Relaxed surfaces of Sc5Al3 (C2/m)

Miller indices refer to the conventional cell with roughly a = 8.1 Å, b = 14.1 Å, c = 6.0 Å, beta = 91.5°. A slab's termination, or an adsorbate's site, needn't be the most stable one. Unless it was free, the lattice is the bulk crystal's, which may come from another functional.

A (001) slab (24 Al and 40 Sc atoms), relaxed in r2SCAN:
64
Lattice="8.2676 0 0 0 14.3963 0 0 0 26.6675" pbc="T T F"
Sc 4 9.729 7.493
Sc 8.134 11.865 7.493
Al 4.882 7.354 8.765
Al 0.748 14.241 8.765
Al 1.525 10.066 8.946
Al 5.659 11.529 8.946
Sc 2.98 1.717 9.102
Sc 7.114 5.481 9.102
Sc 7.129 9.009 9.184
Sc 2.995 12.585 9.184
Al 5.633 2.905 9.284
Al 1.499 4.293 9.284
Sc 1.966 7.243 9.313
Sc 6.1 14.352 9.313
Sc 8.163 2.176 10.184
Sc 4.029 5.022 10.184
Sc 3.984 9.563 10.431
Sc 8.118 12.031 10.431
Al 2.256 2.912 11.624
Al 6.39 4.286 11.624
Sc 1.964 0.016 11.771
Sc 6.098 7.182 11.771
Sc 4.902 1.647 11.869
Sc 0.768 5.551 11.869
Al 6.437 10.041 11.929
Al 2.303 11.554 11.929
Sc 0.833 8.986 11.961
Sc 4.967 12.609 11.961
Al 3.157 7.242 12.123
Al 7.291 14.353 12.123
Sc 8.028 2.557 13.217
Sc 3.894 4.641 13.217
Sc 3.927 9.756 13.451
Sc 8.06 11.839 13.451
Al 0.53 0.044 14.544
Al 4.664 7.155 14.544
Sc 2.853 1.788 14.707
Al 5.518 2.843 14.739
Al 1.384 4.356 14.739
Sc 6.987 5.41 14.707
Sc 7.053 8.845 14.798
Sc 2.919 12.749 14.798
Sc 1.723 7.214 14.897
Sc 5.857 14.381 14.897
Al 1.431 10.11 15.044
Al 5.564 11.484 15.044
Sc 7.97 2.365 16.237
Sc 3.836 4.833 16.237
Sc 3.791 9.374 16.484
Sc 7.925 12.22 16.484
Sc 1.721 0.045 17.354
Sc 5.854 7.154 17.354
Al 6.321 10.103 17.383
Al 2.188 11.491 17.383
Sc 4.826 1.811 17.484
Sc 0.692 5.387 17.484
Sc 0.706 8.915 17.566
Sc 4.84 12.68 17.566
Al 2.161 2.867 17.721
Al 6.295 4.331 17.721
Al 7.073 0.156 17.902
Al 2.939 7.042 17.902
Sc 7.954 2.531 19.174
Sc 3.82 4.667 19.174

A (001) slab (12 Al and 20 Sc atoms), relaxed in r2SCAN with the first 16 atoms held:
32
Lattice="8.2676 0 0 4.1338 7.1981 0 0 0 25.5233" pbc="T T F"
Sc 8.119 2.136 10.392
Sc 3.985 5.062 10.392
Al 2.3 2.92 11.641
Al 6.434 4.278 11.641
Sc 2.018 0 11.832
Sc 4.958 1.716 11.893
Sc 9.092 5.482 11.893
Al 7.287 0 12.19
Sc 8.044 2.617 13.334
Sc 3.91 4.581 13.334
Al 0.533 0 14.478
Sc 5.803 0 14.836
Sc 2.863 1.716 14.775
Sc 6.996 5.482 14.775
Al 5.521 2.92 15.027
Al 9.654 4.278 15.027
Sc 8.094 2.547 7.495
Sc 3.96 4.651 7.495
Al 0.699 0 8.578
Al 5.657 2.939 9.04
Al 9.791 4.259 9.04
Sc 6.073 0 9.126
Sc 2.982 1.738 9.059
Sc 7.116 5.46 9.059
Sc 7.909 2.15 16.378
Sc 3.776 5.048 16.378
Sc 1.747 0 17.329
Al 2.144 2.96 17.358
Al 6.277 4.238 17.358
Sc 4.771 1.705 17.524
Sc 8.905 5.494 17.524
Al 7.05 0 17.976

A (010) slab (12 Al and 20 Sc atoms), relaxed in r2SCAN with the first 12 atoms held:
32
Lattice="5.8856 0 0 -0.2094 8.2649 0 0 0 27.5804" pbc="T T F"
Al 4.595 1.653 11.728
Al 1.082 6.612 11.728
Sc 2.838 4.132 12.031
Sc -0.105 4.132 12.512
Sc 1.476 1.011 12.932
Sc 4.2 7.254 12.932
Sc 4.396 1.93 14.648
Al 1.713 3.347 14.648
Al 3.963 4.918 14.648
Sc 1.28 6.335 14.648
Sc 1.476 1.011 16.364
Sc 4.2 7.254 16.364
Al 3.994 0.86 7.404
Al 1.682 7.404 7.404
Sc 1.259 2.053 7.536
Sc 4.418 6.212 7.536
Sc 4.244 3.062 9.234
Sc 1.433 5.203 9.234
Sc 0 0 9.533
Sc 2.943 0 10.04
Al 1.179 2.498 10.322
Al 4.497 5.766 10.322
Sc -0.105 4.132 16.883
Sc 2.838 4.132 17.266
Al 4.592 1.61 17.506
Al 1.084 6.654 17.506
Sc 2.943 0 19.106
Al 1.267 2.49 19.056
Al 4.41 5.775 19.056
Sc 0 0 19.634
Sc 4.273 3.054 19.862
Sc 1.403 5.211 19.862

A (13-2) slab (30 Al and 50 Sc atoms), relaxed in r2SCAN with the first 24 atoms held:
80
Lattice="10.1148 0 0 -0.237 14.337 0 0 0 25.8958" pbc="T T F"
Al 7.339 6.425 11.031
Sc 1.463 8.957 11.148
Al 6.234 10.71 11.096
Sc 1.436 12.362 11.202
Sc 5.055 1.829 12.279
Sc 5.028 5.233 12.333
Al 0.257 3.481 12.386
Al 9.266 7.766 12.45
Sc 1.844 0.974 12.815
Sc 6.671 12.944 12.838
Sc 9.136 10.64 12.875
Al 9.473 13.549 12.909
Al 3.639 7.773 12.986
Sc 3.976 10.682 13.021
Sc 1.39 6.011 13.08
Sc 6.441 8.378 13.057
Al 3.845 13.557 13.446
Al 2.977 3.505 13.51
Sc 8.321 1.752 13.562
Sc 8.293 5.156 13.617
Sc 1.561 8.961 14.694
Sc 1.534 12.365 14.748
Al 6.877 10.613 14.8
Al 6.009 0.56 14.865
Sc 1.764 1.861 7.73
Al 6.023 7.872 7.741
Al 7.181 3.486 7.788
Sc 8.491 0.939 7.867
Sc 1.811 5.323 7.893
Sc 3.2 8.468 8.031
Sc 3.186 12.982 8.038
Sc 8.248 6.131 8.099
Sc 5.918 10.703 8.227
Al 6.025 13.608 8.275
Al 9.743 3.523 8.516
Al 0.511 7.798 8.53
Sc 0.627 10.71 8.525
Al 0.49 13.648 8.565
Sc 5.03 1.871 8.89
Sc 5.151 5.294 8.966
Al 3.411 10.665 9.809
Sc 8.256 8.982 9.928
Sc 8.305 12.474 10.046
Al 2.69 0.614 10.059
Al 2.771 6.432 10.369
Sc 5.059 8.195 10.405
Sc 9.944 1.291 10.545
Sc 2.578 3.517 10.478
Sc -0.057 5.658 10.457
Al 7.122 0.637 10.553
Sc 7.433 3.554 10.674
Sc 4.607 13.155 10.701
Sc 5.916 3.431 15.222
Sc 8.505 8.167 15.195
Al 6.227 6.348 15.343
Sc 3.29 1.327 15.439
Sc 0.655 3.468 15.418
Sc 3.404 5.695 15.351
Al 0.463 0.553 15.527
Sc 8.052 13.127 15.491
Al 0.544 6.371 15.837
Sc 4.807 8.848 15.85
Sc 4.855 12.34 15.968
Al 9.701 10.658 16.087
Sc 8.198 1.691 16.929
Sc 8.318 5.114 17.006
Al 2.506 7.674 17.331
Al 3.605 3.462 17.379
Sc 2.369 10.612 17.371
Al 2.486 13.524 17.366
Al 7.086 7.714 17.621
Sc 7.193 10.62 17.669
Sc 5.1 0.854 17.797
Sc 9.925 8.34 17.857
Sc -0.203 12.854 17.865
Sc 1.423 1.662 18.003
Sc 4.857 6.046 18.028
Al 6.168 3.499 18.108
Sc 1.469 5.124 18.166
Al 7.089 13.451 18.155

A (10-1) slab (30 Al and 50 Sc atoms), relaxed in r2SCAN with the first 26 atoms held:
80
Lattice="10.0264 0 0 0 14.3963 0 0 0 25.892" pbc="T T F"
Al 3.964 4.278 10.946
Al 3.964 10.118 10.946
Al 2.95 0 11.003
Sc 8.348 1.716 11.165
Sc 8.348 12.68 11.165
Sc 1.663 5.482 12.302
Sc 1.663 8.914 12.302
Al 6.048 2.92 12.52
Al 7.061 7.198 12.464
Al 6.048 11.476 12.52
Sc 5.932 0 12.841
Sc 3.332 2.136 12.946
Sc 8.345 4.581 12.946
Sc 8.345 9.815 12.946
Sc 3.332 12.26 12.946
Sc 0.733 0 13.051
Al 0.616 2.92 13.372
Al 9.629 7.198 13.428
Al 0.616 11.476 13.372
Sc 5.001 5.482 13.59
Sc 5.001 8.914 13.59
Sc 8.342 1.716 14.727
Sc 8.342 12.68 14.727
Al 3.714 0 14.889
Al 2.701 4.278 14.946
Al 2.701 10.118 14.946
Sc 8.534 5.467 7.743
Sc 8.534 8.93 7.743
Al 3.844 7.198 7.781
Al 2.804 2.842 7.928
Al 2.804 11.554 7.928
Sc 0.01 2.204 8.013
Sc 5.009 4.588 7.996
Sc 5.009 9.808 7.996
Sc 0.01 12.193 8.013
Sc 2.718 0 8.117
Al 6.401 7.198 8.43
Sc 7.478 0 8.534
Al 7.387 2.967 8.584
Al 7.387 11.429 8.584
Sc 1.838 5.441 8.935
Sc 1.838 8.955 8.935
Al 0.283 0 9.846
Sc 4.995 1.749 9.931
Sc 4.995 12.647 9.931
Al 9.432 4.29 10.137
Al 9.432 10.106 10.137
Sc 9.334 7.198 10.425
Sc 6.663 5.113 10.475
Sc 6.663 9.283 10.475
Sc 1.635 2.56 10.564
Sc 1.635 11.836 10.564
Sc 4.078 7.198 10.683
Sc 2.586 7.198 15.209
Sc 5.029 2.56 15.328
Sc 5.029 11.836 15.328
Sc 0.001 5.113 15.417
Sc 0.001 9.283 15.417
Sc 7.356 7.198 15.467
Al 7.259 4.29 15.755
Al 7.259 10.106 15.755
Al 6.381 0 16.046
Sc 1.669 1.749 15.961
Sc 1.669 12.647 15.961
Sc 4.826 5.441 16.957
Sc 4.826 8.955 16.957
Al 9.303 2.967 17.308
Al 9.303 11.429 17.308
Sc 9.213 0 17.358
Al 0.263 7.198 17.462
Sc 3.946 0 17.775
Sc 6.654 2.204 17.879
Sc 1.655 4.588 17.896
Sc 1.655 9.808 17.896
Sc 6.654 12.193 17.879
Al 3.86 2.842 17.964
Al 3.86 11.554 17.964
Sc 8.157 5.467 18.149
Al 2.82 7.198 18.111
Sc 8.157 8.93 18.149

A (021) slab (18 Al and 30 Sc atoms), relaxed in r2SCAN with the first 16 atoms held:
48
Lattice="8.2676 0 0 -3.9847 9.2969 0 0 0 28.0212" pbc="T T F"
Sc -0.224 3.535 12.006
Al 1.387 1.177 12.265
Sc 2.018 6.511 12.499
Sc -0.149 9.076 12.736
Al -0.98 6.285 12.776
Al 5.521 2.229 13.125
Sc -3.31 7.801 13.632
Sc 2.863 3.32 13.691
Al 2.3 8.893 14.199
Al 0.533 4.837 14.548
Sc -0.298 2.045 14.588
Sc 5.803 4.61 14.824
Al 2.151 0.648 15.058
Sc -0.224 7.587 15.318
Sc 2.863 5.978 15.863
Sc 4.809 1.42 16.016
Sc -0.146 7.358 7.562
Sc 3.771 3.705 8.135
Al 0.893 4.473 8.081
Al 3.371 0.783 8.152
Sc 6.229 0.821 8.15
Al 5.715 5.87 8.553
Sc 2.986 6.871 9.26
Sc 1.019 1.959 9.384
Al 6.665 3.413 9.352
Al 0.747 8.573 9.975
Sc -0.185 5.948 10.169
Sc -2.268 8.289 10.221
Sc 4.112 2.056 10.647
Al 2.295 4.316 10.586
Sc 7.046 0.344 11.332
Sc 4.981 5.171 11.379
Sc 3.962 9.117 16.576
Al -2.758 6.7 16.819
Sc 1.853 2.766 17.077
Al -1.112 2.601 17.302
Sc -0.14 5.362 17.333
Al 1.477 7.957 17.531
Sc 4.762 4.069 18.069
Sc -1.269 8.936 18.12
Sc 5.652 0.955 19.141
Al 0.312 1.051 19.141
Al 2.123 4.951 19.084
Sc 3.77 7.421 19.127
Al -1.97 6.179 19.362
Sc -0.485 3.707 19.866
Sc 2.797 2.276 20.04
Sc 0.516 7.191 20.092

A (111) slab (18 Al and 30 Sc atoms), relaxed in r2SCAN:
48
Lattice="8.3007 0 0 -4.1091 9.3749 0 0 0 28.4292" pbc="T T F"
Sc 1.115 3.052 8.011
Sc 2.025 6.42 8.134
Al 3.702 3.984 8.517
Al 1.376 9.129 8.735
Sc 6.255 2.693 8.776
Sc -4.029 9.237 8.799
Al -0.486 5.155 9.014
Sc 3.058 1.208 9.778
Sc 5.193 6.091 9.957
Al 0.235 2.062 10.554
Sc 1.874 4.808 10.589
Al 2.813 7.573 10.633
Sc -0.147 7.44 10.841
Al 4.521 3.466 11.041
Sc 5.894 0.945 11.252
Sc -1.164 4.263 11.938
Sc -3.142 8.707 12.021
Sc 2.172 2.593 12.599
Al 3.627 0.099 12.897
Sc 4.152 5.511 13.106
Al -0.52 1.517 13.342
Al 1.183 5.37 13.29
Sc 2.151 8.22 13.395
Sc 5.106 2.359 14.239
Sc -1.203 6.799 14.19
Sc 1.752 0.938 15.034
Al 2.72 3.788 15.139
Al 4.423 7.641 15.087
Sc -0.249 3.647 15.323
Al 0.276 9.059 15.532
Sc 1.731 6.566 15.83
Sc 7.045 0.451 16.408
Sc 5.066 4.895 16.491
Sc -1.991 8.213 17.177
Al -0.618 5.692 17.388
Sc 4.05 1.718 17.588
Al 1.09 1.585 17.796
Sc 2.029 4.35 17.84
Al 3.668 7.096 17.875
Sc -1.29 3.068 18.472
Sc 0.845 7.95 18.651
Al 4.389 4.003 19.415
Sc 3.823 9.296 19.63
Al 2.527 0.029 19.694
Sc -2.352 6.465 19.653
Al 0.201 5.174 19.912
Sc 1.878 2.738 20.295
Sc 2.788 6.106 20.418

A (11-1) slab (18 Al and 30 Sc atoms), relaxed in r2SCAN with the first 18 atoms held:
48
Lattice="8.3007 0 0 -4.0431 9.1751 0 0 0 28.4928" pbc="T T F"
Sc 5.262 3.136 11.848
Sc 3.104 7.866 12.048
Al -0.366 4.187 12.476
Sc -2.265 6.317 12.63
Sc 4.195 0.031 13.088
Al -2.805 9.047 13.284
Sc 1.877 2.664 13.411
Al 3.769 4.901 13.789
Sc 7.171 1.342 14.184
Sc 1.121 5.986 14.309
Al 4.523 2.427 14.704
Sc -1.885 4.664 15.082
Al -1.246 7.456 15.209
Sc 4.097 7.297 15.405
Sc 2.257 1.011 15.863
Al 0.358 3.142 16.016
Sc 1.145 8.637 16.445
Sc 3.03 4.192 16.645
Sc 7.302 1.864 7.903
Sc 2.288 0.832 8.04
Al -0.977 7.155 8.588
Al 1.412 3.42 8.744
Sc 4.295 3.482 8.659
Sc 1.854 6.41 8.683
Al 3.884 8.578 9.015
Sc -0.993 4.632 9.744
Sc 5.156 0.409 9.779
Al 4.753 6.136 9.886
Al 2.891 2.024 10.651
Sc -2.031 8.58 10.693
Sc -0.126 1.756 10.875
Sc 2.386 4.789 11.194
Al 0.385 6.89 11.2
Al 7.908 0.438 17.293
Sc 5.906 2.539 17.299
Sc 0.118 5.573 17.618
Al 5.402 5.304 17.841
Sc -2.02 7.924 17.8
Al 3.54 1.193 18.607
Sc 0.985 2.696 18.749
Sc 3.136 6.92 18.714
Al 0.365 7.926 19.477
Al -1.42 3.909 19.749
Sc 6.438 0.918 19.81
Sc 3.997 3.847 19.834
Al 0.969 0.173 19.905
Sc -2.297 6.497 20.453
Sc 0.991 5.464 20.589

A (131) slab (24 Al and 40 Sc atoms), relaxed in r2SCAN with the first 24 atoms held:
64
Lattice="10.1148 0 0 -0.1068 10.2687 0 0 0 28.3019" pbc="T T F"
Al 9.527 1.81 11.855
Sc 1.723 3.574 11.938
Sc 1.65 0.122 12.646
Sc 8.572 4.533 12.793
Sc 0.872 6.933 12.764
Sc 6.032 7.007 12.898
Sc 8.447 9.407 12.869
Sc 5.361 3.549 13.016
Sc 5.288 0.098 13.724
Al 7.599 1.861 13.807
Al 3.131 8.311 14.11
Al 3.112 2.234 14.192
Sc 3.337 5.275 14.364
Sc 0.31 1.855 14.669
Al 0.535 4.896 14.841
Al 0.41 9.088 14.924
Al 6.163 5.269 15.226
Sc 8.474 7.032 15.309
Sc 8.401 3.581 16.017
Sc 7.73 0.123 16.135
Sc 5.19 2.597 16.24
Sc 5.209 7.992 16.164
Sc 2.775 0.197 16.269
Sc 1.997 7.008 16.387
Al 0.254 5.041 7.484
Sc 10.001 7.88 7.749
Sc 7.535 5.458 7.778
Al 7.163 8.348 8.182
Al 6.777 2.733 8.491
Al 2.535 8.776 8.58
Sc 5.112 0.175 8.792
Sc 4.919 6.947 9.182
Sc 8.656 0.261 9.433
Sc 4.095 3.535 9.436
Sc 1.73 1.14 9.574
Sc 9.302 3.716 9.783
Sc 1.602 6.083 9.762
Sc 8.534 6.898 10.447
Al 6.533 4.749 10.495
Al 0.595 8.775 10.455
Al 6.426 9.01 10.794
Sc 6.687 1.693 11.099
Sc 3.58 8.668 11.28
Al 3.847 1.483 11.433
Al 3.836 5.64 11.497
Sc 1.963 3.508 17.091
Al 4.217 5.373 17.218
Al 9.919 1.487 17.508
Al 9.937 5.61 17.516
Sc -0.044 8.777 17.702
Sc 7.056 5.421 17.897
Al 7.243 8.354 18.243
Sc 5.3 0.188 18.411
Al 7.184 2.412 18.523
Al 2.934 8.671 18.614
Sc 1.918 1.036 19.304
Sc 4.49 3.536 19.287
Sc 9.667 3.615 19.532
Sc 1.906 5.984 19.452
Sc 5.094 6.878 19.538
Sc 8.743 0.186 19.741
Sc 8.867 6.779 20.035
Al 0.91 8.684 20.389
Al 7.004 4.487 20.49

A (13-1) slab (24 Al and 40 Sc atoms), relaxed in r2SCAN with the first 24 atoms held:
64
Lattice="10.0264 0 0 0.0151 10.2359 0 0 0 28.2168" pbc="T T F"
Al 7.311 1.75 11.871
Sc 5.026 10.176 11.968
Sc 5.013 3.222 12.752
Sc 5.947 6.862 12.833
Sc 8.358 4.313 12.94
Sc 8.363 9.26 12.874
Sc 0.748 6.712 12.981
Sc 1.666 0.116 13.062
Sc 1.669 3.397 13.846
Al 9.395 1.587 13.943
Al 3.729 5.405 14.274
Sc 3.347 8.289 14.425
Al 3.964 0.981 14.542
Al 6.063 9.143 14.683
Sc 6.679 1.835 14.8
Al 6.297 4.719 14.952
Al 0.631 8.537 15.282
Sc 8.358 6.727 15.38
Sc 9.279 3.412 16.245
Sc 8.36 10.008 16.164
Sc 1.669 5.81 16.286
Sc 1.663 0.864 16.352
Sc 4.08 3.262 16.393
Sc 5.013 6.902 16.473
Sc 6.603 4.022 7.222
Al 7.65 1.355 7.687
Al 9.409 5.543 7.804
Sc 9.236 8.456 7.838
Al 7.03 6.556 8.201
Al 0.074 0.86 8.424
Sc 1.554 3.377 8.639
Al 4.22 4.993 8.596
Sc 1.561 6.652 9.275
Sc 2.656 0.089 9.51
Sc 5.309 2.293 9.572
Sc 8.387 3.475 9.57
Sc 5.032 7.714 9.784
Sc 7.441 9.892 9.917
Al 6.144 5.027 10.464
Al 0.268 9.029 10.544
Sc 8.461 6.828 10.634
Sc 0.044 1.668 11.136
Al 0.553 4.542 11.06
Al 2.841 2.362 11.183
Sc 3.312 5.317 11.383
Al 2.854 8.184 11.499
Sc 4.948 10.234 17.28
Al 2.687 8.366 17.377
Al 7.063 2.023 17.65
Sc 6.789 4.933 17.774
Al 7.149 8.026 17.819
Sc 9.957 8.475 18.166
Al 9.601 5.472 18.286
Al 9.69 1.22 18.485
Sc 1.621 3.321 18.528
Al 3.944 5.1 18.61
Sc 2.317 10.233 19.417
Sc 4.951 2.454 19.468
Sc 1.799 6.651 19.613
Sc 4.947 7.775 19.598
Sc 7.345 10.169 19.607
Sc 8.264 3.383 19.863
Sc 8.087 6.794 20.258
Al 5.852 5.074 20.521

A (010) slab (24 Al and 40 Sc atoms), relaxed in r2SCAN:
64
Lattice="5.8856 0 0 -0.4188 16.5299 0 0 0 29.2963" pbc="T T F"
Al 3.991 0.929 7.443
Al 1.476 15.601 7.443
Sc 1.22 1.879 7.536
Sc 4.247 14.651 7.536
Sc 4.24 3.067 9.298
Sc 1.227 13.463 9.298
Sc 1.429 5.223 9.366
Sc 4.038 11.307 9.366
Sc 0 0 9.624
Sc -0.209 8.265 9.598
Sc 2.943 0 10.045
Sc 2.733 8.265 10.202
Al 1.218 2.528 10.271
Al 4.441 5.788 10.268
Al 1.025 10.742 10.268
Al 4.249 14.002 10.271
Al 4.537 1.63 11.776
Al 1.034 6.653 11.763
Al 4.433 9.877 11.763
Al 0.93 14.899 11.776
Sc 2.815 4.159 12.032
Sc 2.652 12.371 12.032
Sc 5.762 4.133 12.443
Sc -0.296 12.396 12.443
Sc 1.475 1.019 12.917
Sc 4.17 7.241 12.933
Sc 1.297 9.289 12.933
Sc 3.992 15.511 12.917
Sc 4.402 1.922 14.648
Al 1.659 3.361 14.648
Al 3.966 4.899 14.648
Sc 1.235 6.336 14.648
Sc 4.231 10.194 14.648
Al 1.501 11.63 14.648
Al 3.808 13.169 14.648
Sc 1.065 14.608 14.648
Sc 1.475 1.019 16.379
Sc 4.17 7.241 16.364
Sc 1.297 9.289 16.364
Sc 3.992 15.511 16.379
Sc 5.762 4.133 16.854
Sc -0.296 12.396 16.854
Sc 2.815 4.159 17.264
Sc 2.652 12.371 17.264
Al 4.537 1.63 17.52
Al 1.034 6.653 17.533
Al 4.433 9.877 17.533
Al 0.93 14.899 17.52
Al 1.218 2.528 19.025
Al 4.441 5.788 19.028
Al 1.025 10.742 19.028
Al 4.249 14.002 19.025
Sc 2.733 8.265 19.095
Sc 2.943 0 19.252
Sc 0 0 19.673
Sc -0.209 8.265 19.698
Sc 1.429 5.223 19.93
Sc 4.038 11.307 19.93
Sc 4.24 3.067 19.998
Sc 1.227 13.463 19.998
Sc 1.22 1.879 21.76
Sc 4.247 14.651 21.76
Al 3.991 0.929 21.854
Al 1.476 15.601 21.854
